Relaxed structures from a DFT study of Be on In's site at the In core of the 30° Shockley partial in InP (F-43m)

They can include metastable forms and reference structures, such as a clean host or a free molecule. Learned potentials proposed many of the starting structures, and made any amorphous part.

The defect in the dipole's cell (BeIn287P288, charge -1), relaxed in r2SCAN:
576
Lattice="22.3452 -20.4671 0.9988 21.172 20.4671 -0.9253 0 0 16.707" pbc="T T T"
P 13.005 9.794 -0.406
P 27.517 9.767 -0.254
In 15.434 10.639 -0.275
In 29.924 10.605 -0.32
P 17.897 6.39 -0.228
P 25.152 6.372 -0.194
In 20.319 7.227 -0.192
In 27.565 7.207 -0.247
P 20.285 9.784 -0.207
In 22.702 10.627 -0.202
P 15.463 13.201 -0.246
P 22.699 13.185 -0.162
In 17.888 14.049 -0.171
In 25.107 14.032 -0.196
In 25.257 3.816 -0.117
P 17.96 16.606 -0.075
P 25.13 16.589 -0.112
In 20.383 17.473 -0.054
In 15.861 0.441 0.034
In 22.951 0.419 0.025
P 13.523 -0.483 0.141
In 27.999 -2.97 0.232
In 13.548 -3.041 0.296
P 30.528 -7.222 0.391
P 32.969 -3.73 0.369
In 11.177 -6.582 0.49
In 32.947 -6.307 0.483
P 11.227 -4.062 0.497
P 8.742 -7.31 0.628
In 6.348 -3.013 0.741
In 35.401 -2.892 0.853
P 6.394 -0.446 0.875
In 4.06 0.468 0.996
P 42.956 -0.436 1.104
In 40.557 0.429 1.173
P 4.404 3.004 1.247
P 35.587 -0.358 1.282
In 6.856 3.834 1.306
P 6.921 6.391 1.421
P 9.977 -0.643 1.633
In 35.814 3.878 1.564
P 35.956 6.432 1.571
In 9.359 7.211 1.616
P 11.893 2.921 1.718
P 31.141 9.771 1.749
In 11.794 10.683 1.664
In 14.305 3.827 1.844
P 14.245 6.385 1.763
P 28.772 6.379 1.828
In 31.192 7.203 1.774
P 16.653 9.79 1.824
In 26.318 10.618 1.841
P 33.385 3.266 1.936
In 28.919 3.817 1.95
P 21.529 6.378 1.903
In 16.671 7.232 1.85
In 23.946 7.219 1.894
P 23.906 9.778 1.883
In 19.075 10.636 1.88
P 19.091 13.194 1.92
P 26.306 13.178 1.877
In 21.506 14.046 1.936
P 31.269 -0.423 1.978
P 19.192 2.978 1.953
P 26.487 2.982 1.972
In 21.61 3.822 1.969
P 21.564 16.605 2.03
In 23.976 17.468 2.002
P 24.19 -0.433 2.11
In 12.245 0.408 2.143
In 19.351 0.427 2.133
In 26.596 0.429 2.077
P 16.949 -0.429 2.185
P 19.519 -17.479 2.302
In 21.923 -16.617 2.252
P 22.002 -14.059 2.337
In 24.416 -13.208 2.342
In 21.995 -6.389 2.34
P 21.934 -3.833 2.263
In 17.101 -2.984 2.3
In 24.35 -2.983 2.27
In 33.487 0.753 2.338
In 17.177 -13.201 2.404
P 17.196 -10.644 2.43
P 24.445 -10.648 2.372
In 19.601 -9.796 2.379
In 26.865 -9.799 2.417
P 19.583 -7.238 2.359
P 26.859 -7.24 2.384
P 14.708 -3.855 2.41
P 29.239 -3.824 2.353
In 31.654 -2.912 2.392
In 14.748 -6.417 2.451
In 29.28 -6.379 2.459
In 9.964 -3.111 2.479
P 31.727 -10.681 2.561
In 12.37 -9.845 2.578
P 12.356 -7.287 2.614
P 34.161 -7.21 2.599
In 7.538 -6.45 2.72
In 36.593 -6.378 2.827
P 7.561 -3.894 2.778
In 7.826 0.427 2.805
P 36.647 -3.818 2.921
In 39.096 -2.996 3.019
P 2.972 -0.438 3.103
P 39.35 -0.449 3.24
In 0.582 0.438 3.163
In 36.955 0.397 3.353
P 8.134 2.929 3.378
P 37.081 2.972 3.576
In 10.592 3.727 3.745
P 10.585 6.311 3.727
In 34.682 7.179 3.673
Be 32.37 3.99 3.82
P 32.338 6.198 3.794
In 13.002 7.218 3.833
P 13.005 9.792 3.771
In 29.938 10.632 3.832
In 27.573 7.224 3.916
P 27.528 9.785 3.918
In 15.43 10.646 3.901
P 15.452 13.21 3.926
P 15.53 2.971 3.969
P 30.306 3.089 3.956
In 17.959 3.819 4.026
In 25.244 3.819 4.036
P 17.89 6.376 3.951
P 25.159 6.378 3.978
In 20.312 7.223 3.986
P 20.287 9.782 3.969
In 22.704 10.632 3.974
P 22.715 13.193 4.014
In 17.878 14.049 4.01
In 25.126 14.048 3.979
In 30.17 0.513 4.098
P 22.832 2.974 4.063
P 17.939 16.606 4.113
P 25.19 16.612 4.062
In 20.36 17.468 4.127
P 20.587 -0.437 4.206
P 27.785 -0.404 4.195
In 15.662 0.424 4.235
In 22.985 0.422 4.187
P 23.124 -17.471 4.339
In 25.544 -16.611 4.343
In 20.72 -2.99 4.345
In 18.294 -16.626 4.397
P 25.627 -14.053 4.435
In 20.788 -13.207 4.431
P 23.215 -7.233 4.435
In 18.367 -6.407 4.45
P 18.317 -3.848 4.38
P 25.584 -3.824 4.376
In 28.007 -2.95 4.414
P 13.222 -0.439 4.369
P 18.384 -14.063 4.475
In 28.051 -13.205 4.501
P 20.813 -10.645 4.464
P 28.091 -10.643 4.516
In 15.97 -9.835 4.529
In 23.226 -9.793 4.457
P 15.966 -7.272 4.52
In 25.635 -6.382 4.461
P 32.987 -3.715 4.538
In 13.475 -2.993 4.476
P 13.578 -10.721 4.625
In 30.518 -9.787 4.628
P 30.534 -7.215 4.566
In 11.115 -6.373 4.673
In 32.952 -6.295 4.657
P 11.059 -3.777 4.69
P 8.736 -7.275 4.798
In 6.435 -3.005 4.908
In 35.443 -2.93 5.021
P 6.738 -0.443 4.998
In 4.292 0.427 5.138
In 33.575 0.739 5.123
P 42.875 -0.439 5.291
In 40.482 0.434 5.37
P 4.442 2.983 5.414
P 35.809 -0.433 5.49
In 6.881 3.817 5.464
P 33.415 3.243 5.613
P 6.932 6.38 5.584
In 35.847 3.886 5.651
P 35.968 6.439 5.74
In 9.363 7.21 5.785
In 31.189 7.212 5.827
In 11.795 10.683 5.838
P 11.842 2.886 5.926
P 14.23 6.362 5.944
P 31.138 9.777 5.895
In 14.276 3.797 6.032
In 28.904 3.822 5.961
P 28.773 6.384 5.995
In 16.659 7.221 6.025
P 16.648 9.782 5.996
In 26.317 10.613 6.013
P 19.198 2.977 6.126
P 26.476 2.984 6.114
In 21.616 3.822 6.141
P 21.531 6.377 6.077
In 23.948 7.218 6.063
P 23.904 9.775 6.059
In 19.072 10.63 6.055
P 19.093 13.189 6.091
P 26.299 13.17 6.059
In 21.508 14.046 6.107
P 31.479 -0.353 6.179
P 21.572 16.605 6.194
In 23.982 17.477 6.159
P 16.971 -0.438 6.28
P 24.164 -0.435 6.298
In 19.367 0.426 6.266
In 26.559 0.432 6.261
In 21.908 -16.614 6.432
P 21.932 -3.834 6.447
In 24.347 -2.985 6.448
P 19.499 -17.475 6.476
P 21.996 -14.055 6.514
In 24.409 -13.197 6.52
P 24.446 -10.638 6.548
P 19.582 -7.236 6.543
In 21.993 -6.39 6.519
P 14.71 -3.865 6.535
P 29.267 -3.8 6.526
In 17.101 -2.992 6.454
In 17.186 -13.195 6.573
P 17.198 -10.638 6.612
In 19.603 -9.794 6.556
In 26.868 -9.789 6.595
P 26.87 -7.228 6.559
In 14.754 -6.424 6.604
In 29.294 -6.362 6.633
In 31.686 -2.872 6.563
In 12.103 0.4 6.564
P 31.729 -10.682 6.734
In 12.369 -9.85 6.696
P 12.359 -7.294 6.698
P 34.16 -7.211 6.774
In 7.532 -6.465 6.905
In 9.927 -3.109 6.918
In 36.592 -6.385 7.014
P 7.529 -3.913 6.999
P 36.641 -3.829 7.121
In 39.08 -2.984 7.208
P 3.002 -0.426 7.191
In 7.681 0.444 7.232
In 0.603 0.438 7.278
P 39.306 -0.434 7.464
In 36.91 0.461 7.604
P 8.089 2.964 7.582
P 9.933 -0.633 7.743
P 37.045 3.017 7.734
In 32.397 3.883 7.848
In 34.752 7.269 7.836
In 10.561 3.746 7.942
P 10.575 6.325 7.906
P 13.005 9.794 7.946
P 32.35 6.445 7.953
In 12.997 7.221 8.01
In 29.925 10.604 7.992
P 15.559 2.976 8.142
P 30.015 3.009 8.114
P 17.896 6.39 8.125
In 27.566 7.206 8.085
P 20.285 9.784 8.146
P 27.518 9.766 8.093
In 15.434 10.639 8.077
P 15.463 13.2 8.102
In 30.185 0.467 8.206
P 22.835 2.973 8.237
In 17.975 3.838 8.196
In 25.254 3.817 8.198
P 25.152 6.373 8.154
In 20.319 7.228 8.16
In 22.701 10.627 8.15
P 22.699 13.185 8.192
In 17.889 14.048 8.182
In 25.107 14.032 8.156
P 25.129 16.589 8.241
P 27.789 -0.428 8.341
P 17.962 16.605 8.277
In 20.385 17.473 8.3
P 20.542 -0.428 8.39
In 15.861 0.441 8.386
In 22.951 0.419 8.371
P 23.13 -17.472 8.503
In 25.552 -16.614 8.501
In 20.705 -2.982 8.521
P 13.523 -0.483 8.492
In 18.283 -16.62 8.57
P 25.629 -14.056 8.6
In 20.787 -13.208 8.61
P 20.814 -10.647 8.639
In 23.227 -9.797 8.635
P 23.216 -7.239 8.611
In 18.361 -6.391 8.628
In 25.634 -6.389 8.635
P 18.297 -3.832 8.559
P 25.581 -3.833 8.55
In 13.548 -3.041 8.646
In 28.002 -2.969 8.584
P 18.382 -14.059 8.651
In 28.057 -13.219 8.667
P 28.091 -10.654 8.689
In 15.979 -9.801 8.705
P 15.955 -7.24 8.701
P 30.529 -7.222 8.742
P 32.975 -3.732 8.717
P 13.572 -10.635 8.8
In 30.517 -9.795 8.802
In 11.177 -6.582 8.836
In 32.949 -6.309 8.834
P 11.227 -4.062 8.848
P 8.742 -7.311 8.968
In 6.348 -3.013 9.094
In 35.414 -2.917 9.204
P 6.393 -0.446 9.228
In 4.058 0.468 9.349
P 42.959 -0.436 9.456
In 40.561 0.43 9.523
P 35.617 -0.39 9.638
P 4.402 3.004 9.602
In 6.855 3.833 9.66
P 6.919 6.39 9.775
In 35.907 3.88 9.87
P 35.963 6.434 9.913
P 9.977 -0.643 9.986
P 33.499 3.132 10.003
In 9.358 7.209 9.97
In 31.156 7.271 10.045
In 11.794 10.679 10.017
P 11.894 2.921 10.072
P 14.245 6.385 10.116
P 31.132 9.822 10.084
In 14.306 3.827 10.197
In 28.844 3.824 10.224
P 28.766 6.385 10.178
In 16.672 7.232 10.204
In 23.946 7.219 10.242
P 16.653 9.79 10.177
P 23.907 9.777 10.235
In 19.076 10.635 10.234
In 26.32 10.618 10.188
P 26.307 13.177 10.228
P 31.264 -0.45 10.331
P 19.194 2.979 10.304
P 26.438 2.973 10.306
In 21.613 3.822 10.315
P 21.529 6.378 10.255
P 19.09 13.194 10.274
In 21.506 14.046 10.29
In 26.581 0.419 10.42
P 21.564 16.605 10.385
In 23.976 17.468 10.356
P 16.949 -0.426 10.537
P 24.178 -0.438 10.46
In 12.246 0.408 10.496
In 19.352 0.429 10.484
P 19.502 -17.476 10.643
In 21.913 -16.619 10.601
P 21.93 -3.835 10.615
In 24.345 -2.989 10.62
P 21.998 -14.06 10.689
In 24.413 -13.211 10.695
P 24.442 -10.651 10.725
In 19.605 -9.795 10.73
P 19.583 -7.238 10.712
P 26.856 -7.246 10.736
In 21.994 -6.391 10.692
P 29.234 -3.835 10.707
In 17.103 -2.981 10.652
In 31.654 -2.942 10.744
In 33.506 0.677 10.686
In 17.189 -13.197 10.752
P 17.199 -10.64 10.781
In 26.863 -9.805 10.769
In 14.751 -6.409 10.802
In 29.278 -6.39 10.811
P 14.709 -3.849 10.762
In 9.964 -3.111 10.831
P 31.726 -10.683 10.913
In 12.375 -9.829 10.92
P 12.357 -7.274 10.964
P 34.162 -7.214 10.951
In 7.54 -6.453 11.065
P 7.562 -3.896 11.129
In 36.596 -6.391 11.181
In 7.825 0.426 11.158
P 36.656 -3.834 11.275
In 39.102 -3.002 11.373
P 2.972 -0.438 11.457
In 0.581 0.438 11.518
P 39.367 -0.455 11.594
In 36.973 0.378 11.707
P 8.134 2.928 11.732
P 37.081 2.962 11.93
In 34.771 7.26 12.021
In 10.592 3.726 12.098
P 10.584 6.31 12.081
P 32.343 6.507 12.148
P 13.005 9.79 12.125
In 32.384 3.975 12.16
In 13.001 7.217 12.187
In 29.931 10.646 12.185
P 15.533 2.972 12.323
P 30.035 2.966 12.312
P 17.891 6.377 12.304
P 25.155 6.379 12.331
In 20.314 7.222 12.339
In 27.565 7.23 12.269
P 20.289 9.781 12.323
P 27.526 9.788 12.272
In 15.431 10.643 12.256
In 22.706 10.63 12.328
P 15.452 13.206 12.285
In 25.129 14.046 12.332
P 22.824 2.973 12.416
In 17.964 3.819 12.38
In 25.231 3.822 12.389
P 22.716 13.192 12.367
In 17.878 14.047 12.365
P 25.192 16.611 12.415
P 27.731 -0.45 12.548
In 22.979 0.421 12.54
In 30.124 0.389 12.458
P 17.94 16.604 12.47
In 20.36 17.468 12.482
P 20.583 -0.435 12.559
In 15.664 0.426 12.589
P 23.113 -17.47 12.691
In 25.537 -16.613 12.696
P 18.319 -3.84 12.733
P 25.564 -3.845 12.729
In 20.721 -2.988 12.698
P 13.223 -0.436 12.722
In 18.299 -16.629 12.752
P 18.381 -14.065 12.829
P 25.623 -14.055 12.789
In 20.787 -13.21 12.785
P 20.809 -10.649 12.817
In 23.223 -9.801 12.81
P 23.207 -7.242 12.789
In 18.376 -6.396 12.803
In 25.627 -6.399 12.814
In 13.476 -2.989 12.83
In 27.985 -2.989 12.77
In 28.048 -13.209 12.854
P 28.089 -10.646 12.87
In 15.997 -9.804 12.882
P 15.974 -7.249 12.874
P 30.532 -7.221 12.92
P 32.989 -3.726 12.895
P 13.6 -10.66 12.978
In 30.517 -9.792 12.982
In 11.116 -6.367 13.026
In 32.952 -6.306 13.011
P 11.059 -3.772 13.043
P 8.734 -7.264 13.151
In 6.438 -3.009 13.262
In 35.454 -2.96 13.376
P 6.739 -0.445 13.352
In 4.293 0.426 13.492
In 33.594 0.673 13.488
P 42.877 -0.439 13.647
In 40.484 0.434 13.729
P 35.837 -0.466 13.841
P 4.44 2.982 13.765
In 6.879 3.816 13.817
P 6.931 6.379 13.938
In 35.935 3.888 14.046
P 35.971 6.44 14.1
In 9.363 7.209 14.138
In 11.794 10.681 14.193
P 11.843 2.886 14.279
P 33.546 3.112 14.255
P 14.231 6.362 14.298
In 31.148 7.281 14.264
P 31.129 9.83 14.268
In 14.277 3.797 14.386
In 28.834 3.827 14.391
P 21.532 6.376 14.432
P 28.759 6.388 14.352
In 16.66 7.22 14.379
In 23.948 7.216 14.422
P 16.649 9.781 14.351
P 23.906 9.774 14.413
In 19.073 10.629 14.409
In 26.318 10.613 14.372
P 19.093 13.188 14.446
P 26.301 13.17 14.414
P 31.47 -0.377 14.532
P 19.202 2.978 14.482
P 26.429 2.973 14.484
In 21.62 3.821 14.502
In 21.509 14.045 14.46
P 21.572 16.604 14.548
In 23.983 17.477 14.512
P 16.972 -0.435 14.635
In 19.368 0.427 14.622
In 26.541 0.42 14.624
P 24.149 -0.443 14.653
P 19.488 -17.474 14.842
In 21.901 -16.616 14.789
P 21.925 -3.838 14.802
In 17.103 -2.989 14.809
In 24.339 -2.992 14.804
P 21.992 -14.057 14.869
In 17.196 -13.194 14.933
In 24.406 -13.2 14.874
P 24.443 -10.642 14.902
In 19.606 -9.795 14.912
In 26.865 -9.795 14.95
P 19.58 -7.237 14.897
P 26.865 -7.235 14.914
In 21.992 -6.393 14.874
P 14.71 -3.859 14.889
P 29.259 -3.812 14.88
In 31.681 -2.896 14.921
In 12.104 0.4 14.918
P 17.2 -10.637 14.968
In 14.757 -6.417 14.961
In 29.29 -6.372 14.988
P 31.728 -10.683 15.088
In 12.374 -9.835 15.061
P 12.36 -7.282 15.054
P 34.158 -7.212 15.131
In 7.534 -6.468 15.267
In 9.928 -3.11 15.273
In 36.591 -6.389 15.374
P 7.53 -3.916 15.355
P 36.638 -3.832 15.489
P 3.003 -0.427 15.545
In 39.077 -2.984 15.564
In 0.604 0.438 15.635
In 7.682 0.443 15.585
P 39.302 -0.434 15.818
P 8.089 2.964 15.934
In 36.907 0.465 15.968
P 9.933 -0.633 16.098
P 37.05 3.018 16.155
In 34.752 7.268 16.207
In 10.561 3.746 16.295
P 10.575 6.325 16.26
P 32.349 6.447 16.323
In 32.396 3.885 16.415
In 12.997 7.222 16.363
P 15.559 2.976 16.496
P 30.009 3.005 16.489
In 30.18 0.463 16.565
P 22.837 2.973 16.603
In 17.975 3.837 16.551
P 20.542 -0.429 16.747
P 27.783 -0.43 16.693
P 23.131 -17.473 16.856
In 25.553 -16.614 16.854
P 18.297 -3.832 16.914
P 25.578 -3.835 16.904
In 20.705 -2.982 16.878
In 18.286 -16.62 16.953
P 18.382 -14.059 17.013
P 25.629 -14.056 16.954
In 20.787 -13.208 16.967
In 28.057 -13.219 17.021
P 28.091 -10.654 17.044
P 20.814 -10.648 16.996
In 23.226 -9.797 16.99
P 23.215 -7.239 16.966
In 18.361 -6.391 16.983
In 25.633 -6.39 16.99
In 15.979 -9.802 17.062
P 15.955 -7.241 17.056
P 13.572 -10.636 17.158
In 30.516 -9.795 17.157
